Relaxed crystal structures

ZrTiC (C2/m), relaxed in r2SCAN:
{"group": "C2/m", "cell": {"a": 10.421, "b": 3.22, "c": 5.555, "beta": 101.15}, "sites": [["Zr", "4i", 0.1264, 0, 0.3657], ["Ti", "4i", 0.3596, 0, 0.1176], ["C", "4i", 0.2445, 0, 0.7587]]}

ZrTiC (Pmmn), relaxed in r2SCAN:
{"group": "Pmmn", "origin": 2, "cell": {"a": 3.156, "b": 4.692, "c": 6.199}, "sites": [["Zr", "2a", 0.25, 0.25, 0.1227], ["Ti", "2a", 0.25, 0.25, 0.6333], ["C", "2b", 0.25, 0.75, 0.1486]]}

ZrTa2C3 (Immm), relaxed in revTPSS:
{"group": "Immm", "cell": {"a": 3.192, "b": 4.522, "c": 9.606}, "sites": [["Zr", "2a", 0, 0, 0], ["Ta", "4i", 0, 0, 0.3345], ["C", "2d", 0.5, 0, 0.5], ["C", "4j", 0.5, 0, 0.1726]]}

ZrTa2C3 (P-3m1), relaxed in revTPSS:
{"group": "P-3m1", "cell": {"a": 3.196, "c": 7.846}, "sites": [["Zr", "1a", 0, 0, 0], ["Ta", "2d", "1/3", "2/3", 0.6615], ["C", "2d", "1/3", "2/3", 0.1787], ["C", "1b", 0, 0, 0.5]]}
